Relaxed surfaces of VSi3Ru4 (Im-3m)

Miller indices refer to the conventional cell with roughly a = 5.9 Å. A slab's termination, or an adsorbate's site, needn't be the most stable one. Unless it was free, the lattice is the bulk crystal's, which may come from another functional.

A (110) slab (8 Ru, 6 Si and 2 V atoms), relaxed in RPBE with the first 8 atoms held:
16
Lattice="5.133 0 0 -1.711 4.8395 0 0 0 20.8466" pbc="T T F"
Ru 0.856 1.21 9.376
Si 3.422 1.21 9.376
Si 0 3.63 9.376
Ru 2.567 3.63 9.376
Si 0 0 11.471
Ru 2.567 0 11.471
Ru -0.856 2.42 11.471
V 1.711 2.42 11.471
V 0 0 7.242
Si 1.711 2.42 7.154
Ru 2.567 0 7.408
Ru -0.856 2.42 7.408
Ru 0.83 1.174 13.471
Ru 2.592 3.666 13.471
Si 3.366 1.25 13.594
Si 0.056 3.59 13.594

A (110) slab (8 Ru, 6 Si and 2 V atoms), relaxed in RPBE with the first 8 atoms held:
16
Lattice="5.133 0 0 -1.711 4.8395 0 0 0 20.8466" pbc="T T F"
Si 1.711 2.42 5.904
V 0 0 5.991
Ru 2.567 0 6.158
Ru -0.856 2.42 6.158
Ru 0.856 1.21 8.126
Si 3.422 1.21 8.126
Si 0 3.63 8.126
Ru 2.567 3.63 8.126
Si 0 0 10.187
Ru 2.567 0 10.173
Ru -0.856 2.42 10.173
V 1.711 2.42 10.319
Ru 0.826 1.168 12.215
Ru 2.596 3.671 12.215
Si 3.375 1.243 12.333
Si 0.047 3.597 12.333

A (110) slab with H added as an adsorbate (1 H, 8 Ru, 6 Si and 2 V atoms), relaxed in RPBE with the first 8 atoms held:
17
Lattice="5.133 0 0 -1.711 4.8395 0 0 0 20.8466" pbc="T T F"
Si 3.366 1.25 6.003
Si 0.056 3.59 6.003
Ru 0.83 1.174 6.126
Ru 2.592 3.666 6.126
Si 0 0 8.126
Ru 2.567 0 8.126
Ru -0.856 2.42 8.126
V 1.711 2.42 8.126
Ru 0.844 1.192 10.206
Si 3.41 1.218 10.207
Si 0.013 3.621 10.234
Ru 2.58 3.647 10.206
Ru 2.574 0.041 12.197
Ru 4.242 2.399 12.197
V -1.604 4.764 12.326
Si 1.661 2.455 12.362
H 3.958 0.831 13.301

A (110) slab with H added as an adsorbate (1 H, 8 Ru, 6 Si and 2 V atoms), relaxed in RPBE with the first 8 atoms held:
17
Lattice="5.133 0 0 -1.711 4.8395 0 0 0 20.8466" pbc="T T F"
Si 3.366 1.25 6.003
Si 0.056 3.59 6.003
Ru 0.83 1.174 6.126
Ru 2.592 3.666 6.126
Si 0 0 8.126
Ru 2.567 0 8.126
Ru -0.856 2.42 8.126
V 1.711 2.42 8.126
Ru 0.796 1.222 10.211
Si 3.399 1.198 10.212
Si 0.023 3.642 10.212
Ru 2.626 3.617 10.211
Ru 2.567 0 12.137
Ru -0.856 2.42 12.272
V 0 0 12.386
Si 1.711 2.42 12.38
H -0.856 2.42 13.914

A (110) slab (8 Ru, 6 Si and 2 V atoms), relaxed in RPBE with the first 8 atoms held:
16
Lattice="5.133 0 0 -1.711 4.8395 0 0 0 20.8466" pbc="T T F"
Si 3.366 1.25 6.003
Si 0.056 3.59 6.003
Ru 0.83 1.174 6.126
Ru 2.592 3.666 6.126
Si 0 0 8.126
Ru 2.567 0 8.126
Ru -0.856 2.42 8.126
V 1.711 2.42 8.126
Ru 0.843 1.193 10.2
Si 3.412 1.217 10.219
Si 0.008 3.624 10.22
Ru 2.578 3.646 10.2
Ru 2.57 0.001 12.182
Ru 4.278 2.417 12.182
V -1.708 4.837 12.333
Si 1.71 2.42 12.437
